Relaxed structures: amorphous SiO2/HfO2 with an oxide layer of 75% Al and 25% U

Each slab has the added oxide between SiO2 below and HfO2 above. Learned potentials melted, quenched and relaxed it. DFT then relaxed only its middle, for up to 12 steps.

A slab (Al6Hf24O111Si24U2), relaxed in r2SCAN:
167
Lattice="10.5 0 0 0 10.5 0 0 0 29" pbc="T T F"
O 3.919 6.022 5.243
O 6.755 5.609 5.253
O 9.316 6.219 5.26
O 10.026 8.776 5.259
O 8.464 3.611 5.427
O 1.366 6.71 5.426
O 8.96 0.891 5.642
Si 8.218 5.173 5.826
Si 10.4 7.28 5.827
O 2.693 2.35 5.94
Si 5.292 5.45 5.926
O 5.055 3.831 5.994
O 0.951 0.298 6.107
Si 9.948 10.167 6.11
Si 8.991 2.382 6.346
Si 2.692 6.386 6.277
O 4.995 1.237 6.634
Si 4.161 2.634 6.612
O 0.071 2.704 6.619
Si 1.38 1.749 6.705
O 3.12 7.67 7.171
O 5.299 9.043 7.246
O 5.401 6.365 7.293
O 2.547 5.173 7.37
O 8.339 5.241 7.445
O 10.437 7.407 7.458
O 9.418 9.768 7.608
O 8.08 2.36 7.7
Si 5.199 0.071 7.761
Si 4.609 7.704 7.829
O 3.86 3.095 8.134
O 1.715 1.569 8.269
O 6.625 0.3 8.468
Si 9.597 8.398 8.458
O 3.906 0.121 8.739
Si 3.162 4.442 8.698
O 8.208 7.57 8.727
Si 7.384 1.632 8.936
Si 8.342 5.941 8.886
Si 2.769 1.005 9.445
O 4.596 7.826 9.431
O 6.173 2.49 9.565
O 1.76 4.215 9.586
O 4.098 5.341 9.613
O 9.743 5.395 9.555
O 7.11 5.348 9.747
O 10.319 8.876 9.796
O 8.541 1.38 10.015
O 1.938 10.452 10.34
Si 0.396 4.617 10.409
O 3.64 2.007 10.476
Si 4.287 6.683 10.529
Si 5.186 2.444 10.849
Si 0.631 9.708 10.932
O 10.285 3.182 11.022
Si 6.494 5.153 11.24
Si 9.446 1.794 11.28
O 5.405 3.933 11.442
O 2.993 7.046 11.374
O 5.562 6.467 11.495
O 10.305 0.45 11.599
O 0.768 5.713 11.569
O 5.797 1.444 11.991
O 0.954 8.516 11.972
O 7.718 4.967 12.243
Si 1.576 7.013 12.157
O 8.41 1.988 12.543
Si 6.933 1.573 13.149
O 1.744 6.846 13.731
Al 8.019 4.259 13.764
O 6.882 0.243 14.034
O 6.702 2.969 14.038
O 4.459 4.903 14.224
O 9.471 4.047 14.587
O 1.911 4.199 14.849
O 8.623 7.836 14.759
O 7.239 5.433 14.951
Al 2.052 5.969 15.125
O 5.189 8.269 15.16
Al 6.22 9.715 15.248
O 2.685 0.945 15.294
Al 2.359 2.615 15.5
U 5.481 4.258 15.521
Al 0.247 4.177 15.642
O 3.3 6.556 16.174
O 0.573 5.856 16.29
U 8.155 7.048 16.265
O 5.298 0.108 16.413
O 3.981 2.76 16.411
Si 4.6 7.453 16.404
O 0.814 2.691 16.455
O 7.283 9.113 16.604
Al 3.724 0.859 16.68
O 6.624 3.408 16.744
O 5.777 6.332 16.814
O 8.161 5.793 17.686
O 4.452 8.307 17.852
O 2.158 0.636 18.034
O 9.758 8.027 18.107
O 1.861 7.9 18.238
O 10.088 0.803 18.337
O 10.068 4.254 18.271
O 2.012 4.355 18.271
Hf 6.118 9.727 18.321
O 4.578 0.93 18.396
O 4.726 4.444 18.373
Hf 0.888 6.071 18.399
Hf 0.753 2.59 18.453
Hf 5.765 2.611 18.461
O 7.175 1.172 18.61
Hf 0.776 9.578 18.589
O 6.866 7.779 18.663
Hf 6.223 5.832 18.87
O 7.082 3.875 19.336
Hf 3.392 7.935 19.724
Hf 8.749 0.772 19.811
Hf 3.319 4.361 19.805
Hf 8.568 7.888 19.813
Hf 3.294 0.808 19.895
Hf 8.872 4.518 19.851
O 7.55 9.664 19.937
O 2.167 2.529 19.973
O 2.329 6.162 19.953
O 10.151 6.193 20.135
O 2.169 9.589 20.107
O 9.805 2.622 20.24
O 4.81 6.272 20.24
O 4.768 9.582 20.184
O 4.743 2.624 20.292
O 7.639 6.123 20.32
O 10.048 9.591 20.264
O 3.636 0.889 21.936
O 8.887 0.894 21.933
O 3.64 4.39 21.936
O 8.89 4.396 21.935
O 3.642 7.895 21.939
O 8.893 7.888 21.936
O 0.911 0.889 22.129
O 6.161 0.89 22.132
O 0.915 4.39 22.131
O 6.165 4.391 22.13
O 0.92 7.889 22.13
O 6.167 7.888 22.132
Hf 5.047 2.641 22.419
Hf 10.297 2.64 22.417
Hf 5.051 6.139 22.42
Hf 10.299 6.141 22.42
Hf 5.048 9.639 22.421
Hf 10.3 9.638 22.416
Hf 2.382 0.888 23.518
Hf 7.632 0.89 23.517
Hf 2.383 4.387 23.52
Hf 7.634 4.39 23.519
Hf 2.386 7.888 23.521
Hf 7.636 7.889 23.52
O 1.233 2.637 23.946
O 3.674 2.639 23.888
O 6.484 2.642 23.947
O 8.924 2.642 23.886
O 1.236 6.14 23.95
O 3.677 6.137 23.889
O 6.487 6.139 23.949
O 8.928 6.14 23.892
O 1.235 9.638 23.945
O 3.677 9.641 23.893
O 6.486 9.638 23.946
O 8.926 9.642 23.884

A slab (Al6Hf24O111Si24U2), relaxed in r2SCAN:
167
Lattice="10.5 0 0 0 10.5 0 0 0 29" pbc="T T F"
O 10.09 9.16 5.209
O 9.346 1.275 5.293
O 10.116 6.56 5.278
O 9.196 4.045 5.425
O 2.081 8.043 5.518
Si 0.441 7.893 5.79
O 7.469 5.895 5.959
Si 9.2 10.285 5.985
Si 9.087 5.543 6.07
O 4.703 9.292 6.109
O 7.614 9.796 6.081
Si 9.341 2.633 6.214
O 5.853 1.203 6.275
O 4.55 5.86 6.266
Si 3.198 8.731 6.591
Si 6.062 10.117 6.62
O 5.995 3.833 6.736
Si 6.083 5.442 6.732
O 3.132 2.705 7.064
O 0.166 2.857 7.116
Si 6.465 2.39 7.218
O 8.076 2.392 7.194
O 2.293 9.936 7.185
O 0.282 7.858 7.432
O 10.027 10.475 7.39
O 1.754 5.787 7.533
Si 3.392 6.002 7.467
O 9.614 5.577 7.647
O 3.493 7.612 7.743
Si 1.002 10.329 8.084
O 6.267 6.156 8.175
Si 0.398 6.431 8.242
O 6.15 9.936 8.237
O 3.85 4.76 8.436
Si 3.08 3.339 8.509
O 1.461 1.271 8.666
O 6.029 2.026 8.736
Si 0.568 2.601 8.658
O 1.589 3.713 9.165
Si 6.321 0.554 9.392
O 0.976 9.594 9.548
O 9.713 2.475 9.585
O 3.715 2.463 9.683
Si 5.886 6.062 9.786
O 0.536 6.548 9.817
O 4.502 6.886 9.906
O 7.805 0.605 10.105
O 5.119 0.276 10.44
Si 8.628 1.907 10.664
O 5.709 4.682 10.684
Si 4.034 1.433 10.825
O 6.932 6.909 10.759
Si 1.739 9.855 10.956
O 2.759 8.598 11.079
O 7.468 2.93 11.152
Si 3.668 7.289 11.214
O 2.638 0.704 11.25
Si 0.98 5.945 11.272
O 0.317 4.495 11.407
O 2.632 6.047 11.487
Si 6.045 3.463 11.719
O 4.849 2.365 11.888
O 9.588 1.729 11.989
Al 0.266 2.997 12.181
Si 6.504 7.49 12.216
O 0.667 9.754 12.166
O 4.876 7.676 12.275
O 0.403 6.895 12.421
O 7.49 8.747 12.591
Al 0.966 8.345 13.12
O 6.229 3.826 13.314
O 6.72 6.509 13.526
O 1.206 3.128 13.554
O 7.271 0.562 13.838
O 2.503 8.477 13.913
U 8.568 9.865 14.014
O 10.097 8.46 14.341
Si 6.332 3.232 14.814
Al 1.207 4.247 14.809
O 7.88 2.867 15.138
O 1.094 6.022 15.14
Si 3.455 8.515 15.164
O 5.286 2.102 15.28
O 8.714 6.035 15.26
O 4.444 7.191 15.324
O 7.43 8.527 15.435
U 6.83 6.592 15.545
Al 10.156 7.017 15.461
O 9.345 0.415 15.711
O 4.078 9.908 15.673
O 2.753 4.163 15.763
O 6.062 4.521 15.878
O 0.255 3.432 16.056
Al 4.283 1.088 16.216
Hf 2.897 6.037 16.429
Hf 9.161 2.299 16.479
O 2.49 8.145 16.509
O 2.641 1.311 16.933
O 9.947 7.83 16.979
Hf 1.927 3.171 17.452
O 7.325 5.96 17.667
O 1.548 5.376 17.826
O 4.424 5.848 17.798
O 7.752 0.315 17.934
O 4.871 0.506 17.856
O 4.293 3.227 17.92
O 7.844 3.052 17.956
Hf 2.938 9.571 17.977
Hf 6.029 4.298 18.118
Hf 9.415 9.312 18.122
O 0.087 2.255 18.169
O 0.878 10.015 18.221
Al 6.198 9.777 18.504
O 4.775 8.633 18.63
O 7.466 8.507 18.756
O 2.407 7.918 19.125
Hf 4.298 1.837 19.423
O 2.345 2.63 19.419
Hf 0.9 6.512 19.427
Hf 8.046 6.707 19.437
Hf 0.931 1.095 19.506
Hf 7.716 1.632 19.462
Hf 4.199 6.857 19.505
O 9.82 7.947 19.554
O 6.059 2.888 19.704
O 2.847 0.178 19.839
O 9.503 0.43 19.939
O 9.636 5.452 19.907
O 6.111 5.708 19.883
O 6.164 0.306 19.987
O 2.67 5.606 20.076
O 0.882 1.472 21.604
O 4.394 1.467 21.608
O 7.894 1.472 21.606
O 0.877 6.72 21.601
O 4.393 6.717 21.603
O 7.882 6.723 21.604
O 0.883 4.197 21.794
O 4.386 4.191 21.792
O 7.883 4.196 21.797
O 0.888 9.447 21.79
O 4.391 9.444 21.796
O 7.889 9.445 21.801
Hf 2.639 0.063 22.087
Hf 6.142 0.062 22.09
Hf 9.639 0.067 22.088
Hf 2.634 5.31 22.082
Hf 6.135 5.314 22.087
Hf 9.632 5.315 22.085
Hf 0.883 2.73 23.186
Hf 4.387 2.729 23.187
Hf 7.886 2.729 23.187
Hf 0.885 7.98 23.181
Hf 4.388 7.977 23.184
Hf 7.888 7.977 23.188
O 2.635 6.687 23.546
O 2.636 1.438 23.555
O 6.143 1.439 23.559
O 9.639 1.439 23.561
O 2.635 3.879 23.612
O 6.132 3.88 23.616
O 9.634 3.881 23.614
O 6.137 6.687 23.56
O 9.633 6.689 23.556
O 2.636 9.127 23.612
O 6.136 9.129 23.618
O 9.642 9.13 23.614

A slab (Al6Hf24O111Si24U2), relaxed in r2SCAN:
167
Lattice="10.5 0 0 0 10.5 0 0 0 29" pbc="T T F"
O 8.869 8.301 5.33
O 10.175 5.834 5.451
O 0.759 0.532 5.587
O 0.396 3.266 5.633
O 6.502 7.397 5.577
O 6.655 10.052 5.58
O 6.299 2.237 5.716
O 8.28 4 5.731
O 0.887 8.255 5.892
Si 10.03 7.358 6.018
Si 7.415 8.677 5.974
Si 9.808 4.388 6.125
O 5.803 4.938 6.129
Si 6.811 3.659 6.323
Si 0.844 1.93 6.438
Si 6.358 0.833 6.561
Si 0.954 9.727 6.573
Si 6.037 6.415 6.772
O 2.39 1.992 7.001
O 2.43 9.941 7.241
O 4.859 0.7 7.277
O 4.779 7.23 7.414
O 7.738 0.859 7.46
O 10.222 1.77 7.637
O 9.678 7.114 7.581
O 7.6 8.695 7.616
O 10.159 9.803 7.595
Si 3.263 0.778 7.711
O 9.866 4.404 7.74
O 6.827 3.411 7.919
O 7.197 6.24 7.931
Si 9.21 0.554 8.107
Si 8.287 7.394 8.349
O 2.878 5.903 8.481
O 4.265 3.652 8.738
O 1.601 3.787 8.826
Si 3.914 7.117 8.757
Si 5.811 3.208 9.225
Si 0.109 4.294 9.167
O 3.037 1.007 9.281
Si 2.978 4.496 9.26
O 3.39 8.499 9.45
O 6.211 1.64 9.552
O 8.815 0.534 9.674
O 8.542 7.459 9.924
O 10.489 5.697 9.964
O 4.768 6.703 10.133
O 10.167 3.187 10.317
Si 7.497 1.127 10.44
O 6.003 3.884 10.729
Si 9.87 6.977 10.75
O 0.421 8.224 10.72
Si 2.774 0.965 10.84
O 2.976 4.736 10.833
Si 4.029 7.936 10.911
O 7.966 2.404 11.32
O 1.925 10.212 11.319
O 1.942 2.303 11.409
O 6.931 0.051 11.491
O 4.183 1.16 11.556
Si 0.308 2.686 11.691
O 5.011 8.889 11.688
Si 1.499 8.736 11.795
O 2.736 7.681 11.856
Si 6.788 3.261 12.061
Al 2.581 3.929 12.246
O 9.596 6.706 12.296
O 10.208 1.387 12.424
O 0.787 3.92 12.735
U 5.356 0.067 12.854
O 6.053 2.147 13.058
O 7.446 4.308 13.081
O 0.934 8.817 13.343
O 3.704 4.131 13.507
Al 10.202 7.469 13.727
O 6.667 9.383 13.846
O 3.583 10.076 13.778
Si 9.983 1.233 14.049
O 8.765 0.292 14.509
O 9.663 2.767 14.481
Al 0.279 4.415 14.528
O 0.712 6.22 14.479
O 0.915 0.814 14.726
O 8.988 8.195 14.692
Al 2.065 9.812 14.774
Si 7.948 9.385 14.857
Hf 7.896 3.862 15.009
O 1.727 3.786 15.358
U 3.868 4.487 15.54
O 3.21 6.292 15.542
O 9.4 4.915 15.603
O 6.056 4.427 15.714
O 3.92 2.644 15.991
Al 1.509 6.764 15.974
O 1.666 8.508 15.997
O 2.79 0.171 16.223
O 7.155 9.325 16.249
Hf 1.887 1.984 16.424
O 7.991 3.096 16.888
O 0.825 5.951 17.403
O 0.479 2.937 17.486
O 7.828 5.751 17.619
O 0.664 0.364 17.721
O 4.466 5.104 17.698
Hf 6.37 4.219 17.846
Hf 9.488 4.277 17.915
Hf 2.371 9.53 17.861
O 8.254 0.432 17.971
Hf 6.606 9.559 18.108
O 4.548 10.12 18.061
O 2.76 2.143 18.359
O 2.95 7.685 18.487
Al 9.694 9.798 18.466
O 5.816 2.44 18.635
O 8.407 8.544 18.749
O 0.571 8.605 18.713
O 5.954 7.78 18.857
O 7.849 3.829 19.158
Hf 4.357 6.441 19.233
Hf 1.077 6.743 19.225
Hf 4.383 1.187 19.259
Hf 0.873 1.673 19.299
Hf 7.77 6.747 19.299
Hf 7.958 1.822 19.391
O 9.819 2.846 19.586
O 9.735 5.781 19.602
O 2.559 0.111 19.792
O 6.32 0.275 19.841
O 6.102 5.44 19.791
O 9.782 0.322 19.906
O 2.634 5.528 19.871
O 4.43 1.449 21.454
O 0.927 1.454 21.455
O 7.935 1.453 21.458
O 0.93 6.704 21.467
O 4.433 6.699 21.463
O 7.938 6.702 21.462
O 4.435 9.422 21.649
O 0.934 4.177 21.663
O 4.43 4.173 21.652
O 7.935 4.176 21.657
O 0.934 9.424 21.654
O 7.939 9.425 21.652
Hf 2.685 0.039 21.934
Hf 6.186 0.04 21.938
Hf 9.686 0.043 21.941
Hf 6.183 5.29 21.944
Hf 2.683 5.291 21.95
Hf 9.684 5.293 21.951
Hf 0.932 2.701 23.045
Hf 4.431 2.702 23.04
Hf 7.933 2.704 23.044
Hf 0.935 7.958 23.049
Hf 4.436 7.956 23.044
Hf 7.937 7.956 23.045
O 2.68 1.408 23.405
O 6.182 1.409 23.41
O 9.682 1.411 23.415
O 2.685 6.663 23.421
O 6.188 6.66 23.415
O 9.684 6.663 23.425
O 2.684 3.85 23.477
O 6.179 3.85 23.467
O 9.682 3.853 23.477
O 2.688 9.105 23.468
O 6.186 9.102 23.466
O 9.686 9.107 23.472

A slab (Al6Hf24O111Si24U2), relaxed in r2SCAN:
167
Lattice="10.5 0 0 0 10.5 0 0 0 29" pbc="T T F"
O 4.819 0.511 5.287
O 5.513 8.206 5.439
O 2.461 5.691 5.451
O 10.147 10.12 5.527
O 2.208 0.648 5.615
O 3.628 3.132 5.641
O 5.112 5.533 5.628
O 7.657 6.452 5.592
O 1.726 8.403 5.554
O 7.354 10.024 5.555
O 10.402 6.494 5.821
Si 5.764 9.775 5.882
Si 3.611 1.467 5.964
Si 6.106 6.777 6.031
Si 1.202 9.896 6.034
Si 3.704 4.766 6.053
Si 1.471 6.856 6.088
Si 8.765 9.824 6.372
Si 8.962 6.721 6.563
O 8.879 8.307 6.968
O 5.441 9.821 7.489
O 8.666 0.412 7.561
O 3.866 1.414 7.564
O 6.324 6.992 7.636
O 1.096 9.805 7.638
O 8.414 3.063 7.709
O 3.632 4.993 7.674
O 1.766 6.825 7.697
O 8.94 5.704 7.842
Si 5.03 0.634 8.381
O 6.371 1.542 8.431
Si 7.987 1.631 8.358
Si 3.048 6.274 8.519
Si 8.961 4.293 8.639
O 0.343 1.394 8.728
O 4.09 7.516 8.717
O 0.04 3.918 9
Si 5.703 7.365 9.077
Si 0.783 10.371 9.085
Si 0.631 2.572 9.791
O 6.488 8.627 9.828
O 4.456 0.69 9.899
O 8.345 1.898 9.865
O 2.504 5.671 9.918
O 10.219 9.563 9.945
O 8.155 4.613 9.993
O 2.094 10.372 10.025
O 2.242 2.514 10.068
O 5.944 6.108 10.105
Si 2.994 1.101 10.559
Si 6.92 5.085 10.88
Si 7.454 8.97 11.107
O 10.402 1.956 11.197
Si 8.848 1.401 11.274
O 1.113 7.411 11.309
O 8.732 7.933 11.279
O 8.117 10.42 11.339
Si 1.961 6.081 11.386
Al 10.422 8.629 11.39
O 6.172 3.804 11.491
O 3 1.157 12.15
O 7.585 5.792 12.242
O 1.116 4.971 12.295
O 3.33 6.191 12.274
O 8.145 2.216 12.455
O 6.698 8.53 12.513
Si 6.645 2.752 12.668
O 5.569 1.613 12.789
O 10.313 9.155 13.092
Al 3.967 1.947 13.314
U 8.098 7.297 13.432
O 3.557 3.711 13.581
Si 3.637 5.33 13.589
O 9.58 3.838 13.94
O 5.144 5.813 13.948
O 6.693 3.561 14.068
O 10.03 6.691 14.223
U 0.582 4.707 14.357
Si 6.098 4.828 14.807
O 2.506 5.865 14.764
O 8.322 8.486 14.856
O 3.8 1.244 14.956
Hf 0.086 8.735 14.983
O 7.398 5.799 15.086
O 2.138 8.614 15.111
O 1.627 3.479 15.62
Al 2.904 2.358 16.059
O 5.28 4.408 16.096
Hf 3.288 9.934 16.079
Al 2.534 7.002 16.248
O 10.21 10.178 16.229
O 10.009 4.998 16.434
O 2.014 0.923 16.519
Al 8.339 5.583 16.536
O 4.149 7.779 16.512
O 0.808 7.469 16.881
O 3.803 2.739 17.522
O 7.73 6.941 17.531
O 4.631 10.001 17.622
O 7.634 4.43 17.659
O 2.429 5.743 17.687
O 2.115 9.436 17.816
Hf 0.555 0.421 17.862
Hf 5.712 7.884 17.865
O 6.521 2.118 18.047
Hf 5.551 3.934 17.995
O 6.924 9.621 18.032
Hf 0.586 4.471 18.147
O 1.083 2.537 18.192
O 5.329 5.963 18.422
Al 5.81 0.573 18.536
Si 0.548 7.668 18.503
O 10.156 9.014 18.785
O 9.282 0.938 18.851
O 10.103 6.373 18.904
Hf 8.12 2.543 19.337
O 9.5 4.01 19.322
Hf 8.102 5.833 19.312
Hf 2.872 2.503 19.36
Hf 3.457 5.952 19.429
O 4.371 7.959 19.44
Hf 8.3 9.583 19.426
Hf 3.261 9.67 19.423
O 4.326 0.911 19.582
O 4.242 4.06 19.608
O 1.737 7.638 19.688
O 1.738 0.64 19.821
O 6.912 4.199 19.939
O 1.799 4.375 19.853
O 7.274 7.728 19.88
O 7.011 0.675 19.974
O 2.929 2.473 21.51
O 8.181 2.473 21.528
O 2.924 5.971 21.51
O 8.177 5.977 21.528
O 2.93 9.486 21.511
O 8.185 9.483 21.529
O 0.399 2.473 21.715
O 5.656 2.475 21.721
O 0.396 5.972 21.711
O 5.651 5.977 21.714
O 0.402 9.475 21.716
O 5.657 9.478 21.72
Hf 1.517 0.725 21.997
Hf 6.771 0.726 22.014
Hf 1.513 4.223 21.994
Hf 6.767 4.226 22.01
Hf 1.511 7.724 21.993
Hf 6.766 7.726 22.011
Hf 4.176 2.474 23.101
Hf 9.433 2.471 23.111
Hf 4.175 5.974 23.099
Hf 9.431 5.971 23.11
Hf 4.179 9.478 23.099
Hf 9.436 9.473 23.111
O 0.083 0.722 23.531
O 2.885 0.73 23.472
O 5.325 0.725 23.533
O 8.14 0.725 23.49
O 0.078 4.222 23.529
O 2.882 4.226 23.467
O 5.322 4.228 23.528
O 8.135 4.224 23.484
O 0.079 7.719 23.526
O 2.882 7.727 23.462
O 5.321 7.725 23.53
O 8.136 7.726 23.485

A slab (Al6Hf24O111Si24U2), relaxed in r2SCAN:
167
Lattice="10.5 0 0 0 10.5 0 0 0 29" pbc="T T F"
O 3.666 2.724 5.341
O 3.032 5.545 5.265
O 1.016 7.548 5.299
O 10.329 9.98 5.49
O 8.821 7.913 5.566
O 4.324 0.111 5.726
O 6.169 8.656 5.69
O 1.853 0.997 5.872
O 6.963 6.157 5.929
Si 2.386 6.914 5.947
O 3.54 8.05 5.927
O 9.912 2.078 5.986
Si 3.625 4.202 6.031
Si 10.304 8.427 5.968
Si 3.38 1.358 6.193
Si 7.364 7.682 6.233
Si 0.332 0.782 6.308
Si 4.714 9.126 6.271
O 7.902 3.769 6.418
O 5.187 4.408 6.398
O 10.488 4.592 6.71
Si 6.7 4.818 6.775
Si 9.413 3.357 6.853
O 2.556 3.998 7.254
O 1.871 6.428 7.43
O 10.494 8.426 7.598
Si 1.29 4.928 7.666
O 3.558 1.579 7.8
O 7.48 7.823 7.833
O 0.295 0.471 7.912
O 4.841 9.188 7.872
O 9.469 2.91 8.414
O 6.757 5.049 8.387
O 6.449 2.186 8.523
Si 6.03 8.368 8.703
Si 10.331 9.633 8.687
Si 4.78 1.99 8.79
O 4.723 3.605 9.014
Si 6.335 3.727 9.228
O 0.978 4.497 9.175
O 6.526 9.581 9.588
O 9.045 10.028 9.551
Si 10.296 3.514 9.687
O 5.204 7.335 9.687
O 1.021 9.254 9.737
O 4.7 1.078 10.12
O 9.405 4.554 10.519
Si 7.763 9.967 10.512
O 0.385 2.271 10.568
O 6.963 3.834 10.7
Si 4.358 7.442 11.106
O 7.262 0.886 11.153
O 3.367 8.819 11.163
Si 1.692 9.1 11.178
Si 5.663 1.109 11.438
Si 8.122 4.669 11.508
O 3.379 6.251 11.54
O 7.577 6.183 11.648
O 7.937 8.786 11.57
O 1.587 0.132 11.867
Si 1.194 1.722 11.864
O 2.537 2.604 12.02
O 1.097 7.866 12
O 5.247 2.474 12.206
O 5.536 7.721 12.278
Si 7.222 7.579 12.397
O 5.196 10.376 12.395
Al 2.017 6.519 12.684
O 8.664 4.084 12.895
Si 3.845 2.679 12.995
O 0.157 2.102 13.156
O 1.075 5.15 13.421
Al 10.243 3.955 13.601
O 3.872 4.076 13.796
O 3.047 7.735 13.805
U 4.01 9.447 13.764
O 10.014 9.771 13.779
O 7.816 7.703 13.862
O 7.722 0.76 13.999
Al 9.6 0.876 14.044
O 3.704 1.384 13.979
Al 9.329 8.358 14.518
O 10.425 7.08 14.909
O 5.717 9.495 14.974
O 10.085 3.995 15.372
Si 3.769 4.307 15.423
O 3.168 10.072 15.399
O 9.353 1.414 15.693
U 7.23 0.196 15.784
Al 3.734 1.31 15.799
Hf 0.787 5.616 15.797
O 2.807 5.566 15.815
O 2.904 2.983 15.945
O 5.54 1.6 16.04
O 5.275 4.32 16.006
O 8.743 8.986 16.155
Hf 9.509 2.757 17.165
O 7.632 1.74 17.41
O 3.459 1.235 17.545
Hf 5.987 3.159 17.482
O 0.629 6.901 17.504
O 0.674 1.686 17.59
O 7.775 4.247 17.649
O 0.637 4.256 17.634
O 6.811 9.876 17.616
O 4.149 9.271 17.918
Hf 9.404 8.225 17.999
O 0.7 9.377 17.951
Hf 2.28 2.866 18.096
O 4.117 3.791 18.185
Hf 2.433 8.24 18.249
O 4.655 6.95 18.348
O 7.336 7.387 18.294
Al 5.774 8.38 18.328
Hf 0.5 0.467 19.243
O 5.741 1.644 19.165
O 9.281 1.591 19.218
Hf 7.753 5.543 19.246
Hf 4.069 0.37 19.25
Hf 7.496 0.575 19.261
Hf 4.026 5.412 19.348
Hf 0.538 5.54 19.272
O 9.438 6.805 19.446
O 2.301 6.733 19.523
O 9.153 9.572 19.54
O 2.264 1.526 19.653
O 5.942 4.641 19.7
O 2.208 4.236 19.753
O 9.367 4.348 19.781
O 2.4 9.491 19.786
O 5.849 9.501 19.803
O 0.566 0.236 21.412
O 4.073 0.238 21.407
O 7.576 0.232 21.416
O 0.562 5.484 21.412
O 4.071 5.483 21.408
O 7.567 5.482 21.412
O 0.566 2.959 21.601
O 4.069 2.962 21.601
O 7.566 2.955 21.601
O 0.57 8.211 21.603
O 4.074 8.213 21.592
O 7.576 8.208 21.603
Hf 2.317 4.079 21.894
Hf 5.82 4.079 21.895
Hf 9.315 4.078 21.894
Hf 2.323 9.331 21.89
Hf 5.827 9.331 21.89
Hf 9.323 9.331 21.901
Hf 0.568 1.494 22.993
Hf 4.07 1.496 22.99
Hf 7.569 1.494 22.996
Hf 0.567 6.745 22.992
Hf 4.07 6.748 22.985
Hf 7.569 6.743 22.994
O 2.325 0.206 23.357
O 5.821 0.207 23.359
O 9.323 0.206 23.373
O 2.317 2.647 23.421
O 5.818 2.648 23.425
O 9.317 2.646 23.421
O 2.318 5.459 23.358
O 5.82 5.457 23.364
O 9.317 5.454 23.364
O 2.323 7.898 23.415
O 5.818 7.898 23.415
O 9.32 7.896 23.428
